Relaxed crystal structures

HfNiSn (F-43m), relaxed in r2SCAN:
{"group": "F-43m", "cell": {"a": 6.077}, "sites": [["Hf", "4a", 0, 0, 0], ["Ni", "4c", 0.25, 0.25, 0.25], ["Sn", "4b", 0.5, 0.5, 0.5]]}

HfNiSi (Pnma), relaxed in r2SCAN:
{"group": "Pnma", "cell": {"a": 6.393, "b": 3.771, "c": 7.179}, "sites": [["Hf", "4c", 0.0166, 0.25, 0.6856], ["Ni", "4c", 0.1399, 0.25, 0.0616], ["Si", "4c", 0.7725, 0.25, 0.1141]]}

TaNiSi (Pnma), relaxed in r2SCAN:
{"group": "Pnma", "cell": {"a": 6.18, "b": 3.668, "c": 7.011}, "sites": [["Ta", "4c", 0.0163, 0.25, 0.6769], ["Ni", "4c", 0.1562, 0.25, 0.0704], ["Si", "4c", 0.7828, 0.25, 0.1144]]}

TaCoSi (Pnma), no spin, relaxed in r2SCAN:
{"group": "Pnma", "cell": {"a": 6.179, "b": 3.631, "c": 6.973}, "sites": [["Ta", "4c", 0.0193, 0.25, 0.6798], ["Co", "4c", 0.1404, 0.25, 0.064], ["Si", "4c", 0.7756, 0.25, 0.1171]]}

TaNiB (Pnma), relaxed in r2SCAN:
{"group": "Pnma", "cell": {"a": 5.826, "b": 3.305, "c": 6.756}, "sites": [["Ta", "4c", 0.0291, 0.25, 0.6787], ["Ni", "4c", 0.1411, 0.25, 0.0569], ["B", "4c", 0.7614, 0.25, 0.1244]]}

VNiB (Pnma), relaxed in r2SCAN:
{"group": "Pnma", "cell": {"a": 5.569, "b": 3.147, "c": 6.44}, "sites": [["V", "4c", 0.0285, 0.25, 0.6726], ["Ni", "4c", 0.1448, 0.25, 0.0596], ["B", "4c", 0.7604, 0.25, 0.1291]]}

MoNiSi (Cmcm), relaxed in r2SCAN:
{"group": "Cmcm", "cell": {"a": 4.69, "b": 8.05, "c": 7.715}, "sites": [["Mo", "8f", 0, 0.3301, 0.0615], ["Ni", "8g", 0.25, 0.5719, 0.25], ["Si", "4a", 0, 0, 0], ["Si", "4c", 0, 0.8116, 0.25]]}

MoNiP (P-62m), relaxed in r2SCAN:
{"group": "P-62m", "cell": {"a": 5.809, "c": 3.735}, "sites": [["Mo", "3g", 0.5859, 0, 0.5], ["Ni", "3f", 0.2508, 0, 0], ["P", "2c", "1/3", "2/3", 0], ["P", "1b", 0, 0, 0.5]]}

WNiSi (Cmcm), relaxed in r2SCAN:
{"group": "Cmcm", "cell": {"a": 4.692, "b": 8.042, "c": 7.707}, "sites": [["W", "8f", 0, 0.3302, 0.0618], ["Ni", "8g", 0.2501, 0.5723, 0.25], ["Si", "4a", 0, 0, 0], ["Si", "4c", 0, 0.8121, 0.25]]}

WNiBe (Cmcm), relaxed in r2SCAN:
{"group": "Cmcm", "cell": {"a": 4.599, "b": 7.871, "c": 7.378}, "sites": [["W", "8f", 0, 0.3317, 0.061], ["Ni", "8g", 0.249, 0.5849, 0.25], ["Be", "4a", 0, 0, 0], ["Be", "4c", 0, 0.8327, 0.25]]}

WNiB (Pnma), relaxed in r2SCAN:
{"group": "Pnma", "cell": {"a": 5.705, "b": 3.254, "c": 6.606}, "sites": [["W", "4c", 0.0285, 0.25, 0.6695], ["Ni", "4c", 0.1454, 0.25, 0.0581], ["B", "4c", 0.7708, 0.25, 0.13]]}

ReNiB (Pnma), no spin, relaxed in r2SCAN:
{"group": "Pnma", "cell": {"a": 5.679, "b": 3.019, "c": 6.965}, "sites": [["Re", "4c", 0.0144, 0.25, 0.6741], ["Ni", "4c", 0.1545, 0.25, 0.0477], ["B", "4c", 0.779, 0.25, 0.1451]]}

TaNiB (Cmcm), relaxed in r2SCAN:
{"group": "Cmcm", "cell": {"a": 3.266, "b": 13.212, "c": 3.053}, "sites": [["Ta", "4c", 0, 0.4011, 0.25], ["Ni", "4c", 0, 0.2042, 0.25], ["B", "4c", 0, 0.0354, 0.25]]}
